Relaxed point defects in InSiAs (Imm2)

Each is one defect in a periodic cell, named by the atoms that it adds and removes. Nearby atoms may have rearranged, and its site needn't be the most stable one. Unless it was free, the lattice is the bulk crystal's, which may come from another functional.

One interstitial Ni atom (As32In32NiSi32, charge +1, atomic moments summing to 0.7 μB), relaxed in r2SCAN+rVV10:
97
Lattice="8.1587 0 -11.8843 8.1587 0 11.8843 8.1587 -12.4255 0" pbc="T T T"
Si 8.164 0 -10.21
In 14.274 -8.172 -8.92
In 10.192 -4.304 -8.946
As 14.276 -10.469 -7.599
As 10.165 -1.983 -7.615
Si 10.197 -6.224 -7.231
Si 14.274 -6.224 -7.231
Si 12.236 -6.222 -5.98
In 12.234 -10.463 -5.949
In 16.305 -10.436 -5.941
In 8.129 -1.944 -5.857
In 12.233 -1.96 -5.841
As 12.235 -8.164 -4.63
As 16.316 -8.144 -4.624
As 8.17 -4.268 -4.618
As 12.237 -4.282 -4.619
Si 12.235 -12.42 -4.267
Si 16.327 -12.377 -4.24
Si 20.394 -12.383 -4.232
Si 14.271 -12.416 -3.006
Si 18.356 -12.404 -2.973
In 14.274 -8.15 -2.978
In 18.356 -8.161 -2.97
In 10.195 -8.149 -2.98
In 6.116 -4.264 -2.983
In 10.198 -4.248 -2.954
In 14.275 -4.249 -2.953
As 10.177 -10.461 -1.67
As 14.289 -10.462 -1.667
As 6.137 -1.954 -1.688
As 10.196 -1.94 -1.65
As 18.356 -10.457 -1.637
As 14.274 -1.94 -1.65
Si 6.118 -6.209 -1.29
Si 10.201 -6.209 -1.282
Si 14.271 -6.21 -1.281
Si 18.354 -6.208 -1.29
In 12.231 -10.342 -0.058
In 4.076 -1.97 -0.072
In 8.156 -10.459 0.008
In 16.311 -10.458 0.009
In 20.393 -10.459 0.019
Si 8.158 -6.209 -0.037
Si 12.236 -6.184 -0.022
Si 16.314 -6.209 -0.036
In 8.149 -1.957 -0.003
In 16.322 -1.957 -0.003
In 12.235 -1.937 0.006
As 8.155 -8.155 1.311
As 16.316 -8.154 1.311
As 12.235 -8.119 1.34
As 20.394 -8.148 1.312
As 8.167 -4.262 1.306
As 16.306 -4.261 1.306
As 4.078 -4.245 1.298
As 12.236 -4.237 1.324
Si 12.234 -12.369 1.531
Si 20.393 -12.421 1.7
Si 8.146 0 1.674
In 6.122 -4.303 2.939
Si 10.183 -12.386 2.972
Si 14.283 -12.384 2.968
Si 18.341 -12.422 2.951
Si 22.446 -12.422 2.95
In 18.357 -8.173 2.964
In 10.179 -8.142 2.973
In 14.292 -8.14 2.973
In 10.195 -4.251 2.974
In 14.278 -4.25 2.974
Ni 4.075 -1.092 3.408
As 18.35 -10.47 4.285
As 10.188 -10.439 4.294
As 14.281 -10.437 4.294
As 6.145 -1.98 4.266
As 10.162 -1.948 4.293
As 14.306 -1.947 4.294
Si 10.197 -6.199 4.663
Si 14.274 -6.197 4.662
In 12.235 -10.452 5.937
In 16.321 -10.437 5.943
Si 8.154 -6.205 5.907
Si 12.236 -6.209 5.917
Si 16.318 -6.205 5.907
In 12.234 -1.956 5.935
In 8.18 -1.945 6.026
As 12.235 -8.158 7.261
As 16.312 -8.143 7.26
As 8.143 -4.269 7.267
As 12.236 -4.255 7.251
Si 16.301 -12.378 7.643
Si 14.273 -12.405 8.911
Si 18.357 -12.416 8.877
In 14.273 -8.161 8.914
In 10.197 -4.263 8.901
As 14.269 -10.456 10.247
As 10.175 -1.954 10.196
Si 12.236 -6.203 11.847

One interstitial Na atom (As16In16NaSi16, charge -1), relaxed in r2SCAN+rVV10:
49
Lattice="8.1587 0 -5.9422 -8.1587 0 -5.9422 0 12.4255 0" pbc="T T T"
As -0.017 4.23 -10.577
As 0.007 8.149 -10.576
Si -0.056 12.404 -10.301
Si 1.98 12.413 -9.12
Si -2.062 12.406 -9.038
In -1.994 4.24 -8.868
In 2.023 4.246 -8.936
In -1.968 8.144 -8.872
In 2.054 8.141 -8.928
As -2.034 1.909 -7.63
As 2.056 1.942 -7.633
As 2.055 10.448 -7.631
As -2.044 10.475 -7.632
Na 4.087 12.399 -7.387
Si -6.147 6.194 -7.208
Si -2.016 6.194 -7.207
Si 2.026 6.19 -7.247
Si 6.128 6.192 -7.246
In -4.069 1.976 -5.966
In 0.023 1.953 -5.971
Si -4.081 6.194 -5.984
Si 0.011 6.192 -5.951
Si 4.077 6.19 -6.015
Si 8.145 6.189 -5.95
In -4.084 10.415 -5.962
In 0.008 10.433 -5.977
In 4.095 2.178 -5.766
In 4.081 10.204 -5.755
As -0.014 4.234 -4.633
As -4.091 4.255 -4.639
As -4.074 8.133 -4.639
As 0.008 8.152 -4.637
As 4.066 4.389 -4.504
As 4.082 7.988 -4.502
Si -4.078 12.41 -4.386
Si 0.06 12.404 -4.362
Si 4.08 12.406 -4.361
Si -1.976 12.396 -3.183
Si 2.064 12.41 -3.098
In -2.06 4.243 -2.987
In -2.03 8.136 -2.993
In 1.959 4.245 -2.93
In 1.984 8.151 -2.924
As -2.045 1.934 -1.695
As 2.048 1.913 -1.691
As -2.048 10.44 -1.691
As 2.042 10.482 -1.687
In 0.001 1.948 -0.034
In -0.016 10.431 -0.028

One interstitial Na atom (As16In16NaSi16, atomic moments summing to 0.3 μB), relaxed in r2SCAN+rVV10:
49
Lattice="8.1587 0 -5.9422 -8.1587 0 -5.9422 0 12.4255 0" pbc="T T T"
As -0.01 4.229 -10.586
As 0.002 8.153 -10.585
Si -0.054 12.405 -10.285
Si 1.975 12.407 -9.078
Si -2.061 12.406 -9.009
In -1.984 4.248 -8.877
In 2.03 4.252 -8.945
In -1.97 8.138 -8.878
In 2.046 8.132 -8.941
As -2.041 1.917 -7.631
As 2.051 1.95 -7.629
As 2.052 10.436 -7.628
As -2.044 10.468 -7.632
Na 4.083 12.401 -7.372
Si 2.028 6.191 -7.251
Si 6.128 6.192 -7.25
Si -6.145 6.194 -7.21
Si -2.016 6.193 -7.21
In 0.01 1.944 -5.981
In -4.074 1.963 -5.971
Si -4.08 6.193 -5.987
Si 0.012 6.192 -5.957
Si 4.078 6.191 -6.018
In -4.08 10.423 -5.971
In 0.004 10.443 -5.984
In 4.085 2.181 -5.779
In 4.082 10.202 -5.774
As -4.087 4.25 -4.646
As -0.007 4.231 -4.642
As -4.076 8.136 -4.645
As 0.005 8.154 -4.644
As 4.073 4.389 -4.508
As 4.081 7.993 -4.507
Si -4.078 12.406 -4.364
Si 0.058 12.405 -4.344
Si 4.081 12.406 -4.35
Si -1.972 12.401 -3.138
Si 2.064 12.408 -3.068
In -2.052 4.25 -2.999
In -2.035 8.13 -3.002
In 1.965 4.25 -2.936
In 1.978 8.141 -2.933
As -2.046 1.946 -1.688
As 2.048 1.919 -1.69
As -2.047 10.432 -1.688
As 2.046 10.471 -1.69
In 0.002 1.941 -0.041
Si -0.014 6.191 -0.015
In -0.005 10.442 -0.039

One interstitial Na atom (As32In32NaSi32, charge +1), relaxed in r2SCAN+rVV10:
97
Lattice="8.1587 0 -11.8843 8.1587 0 11.8843 8.1587 -12.4255 0" pbc="T T T"
Na 10.201 -2.172 -10.505
Si 16.291 -12.408 -10.244
In 14.28 -8.168 -8.947
In 10.198 -4.437 -8.838
As 14.27 -10.467 -7.631
As 10.198 -1.961 -7.617
Si 14.284 -6.217 -7.26
Si 10.199 -6.352 -7.189
In 12.237 -10.472 -5.968
In 16.309 -10.445 -5.981
Si 12.258 -6.238 -5.985
In 8.143 -1.956 -5.968
In 12.254 -1.956 -5.97
As 16.319 -8.153 -4.657
As 8.176 -4.272 -4.673
As 12.221 -4.272 -4.673
As 12.255 -8.176 -4.638
Si 16.332 -12.404 -4.312
Si 20.382 -12.405 -4.313
Si 4.074 -0.008 -4.295
Si 14.291 -12.392 -3.073
Si 18.358 -12.41 -3.034
In 10.198 -8.159 -3.008
In 14.292 -8.172 -2.986
In 18.357 -8.158 -3.005
In 6.12 -4.31 -3.048
In 10.198 -4.262 -2.998
In 14.277 -4.31 -3.048
As 6.275 -1.962 -1.804
As 14.124 -1.961 -1.804
As 10.198 -10.463 -1.7
As 14.283 -10.479 -1.684
As 18.357 -10.462 -1.692
As 10.199 -1.946 -1.702
Si 6.112 -6.209 -1.312
Si 10.198 -6.212 -1.316
Si 14.285 -6.209 -1.312
Si 18.358 -6.205 -1.321
In 4.319 -1.902 -0.174
In 16.081 -1.901 -0.174
Si 8.157 -6.204 -0.066
Si 12.241 -6.204 -0.066
Si 16.325 -6.197 -0.057
In 16.323 -10.457 -0.033
In 20.391 -10.457 -0.033
In 8.167 -10.449 -0.048
In 12.229 -10.449 -0.048
In 8.204 -1.949 -0.007
In 12.195 -1.949 -0.007
As 8.152 -8.155 1.273
As 12.245 -8.154 1.272
As 16.313 -8.151 1.282
As 20.401 -8.151 1.282
As 8.156 -4.261 1.287
As 12.242 -4.261 1.286
As 4.079 -4.237 1.283
As 16.318 -4.237 1.283
Si 12.265 -12.409 1.64
Si 16.326 -12.406 1.653
Si 20.389 -12.406 1.653
Si 14.291 -12.416 2.915
Si 22.424 -12.415 2.915
In 14.275 -8.167 2.938
In 18.357 -8.225 2.919
In 10.199 -8.122 2.907
In 6.119 -4.259 2.945
In 14.279 -4.259 2.945
In 10.199 -4.248 2.942
Si 10.199 -0.009 2.919
Si 10.199 -12.355 2.956
As 6.117 -1.947 4.243
As 14.281 -1.947 4.242
As 14.286 -10.467 4.253
As 18.357 -10.494 4.264
As 10.199 -10.409 4.255
As 10.198 -1.953 4.259
Si 10.199 -6.203 4.624
Si 14.272 -6.216 4.624
In 16.318 -10.473 5.917
In 12.248 -10.445 5.904
Si 8.164 -6.206 5.883
Si 12.234 -6.206 5.884
Si 16.298 -6.238 5.899
In 8.152 -1.951 5.899
In 12.246 -1.951 5.898
As 12.237 -8.153 7.227
As 16.301 -8.176 7.246
As 8.172 -4.251 7.218
As 12.224 -4.251 7.218
Si 8.164 -0.008 7.591
Si 14.265 -12.392 8.811
In 14.264 -8.172 8.898
In 10.198 -4.232 8.897
Si 10.199 -0.003 8.862
As 14.272 -10.48 10.2
As 10.199 -1.932 10.246
Si 12.232 -6.197 11.827
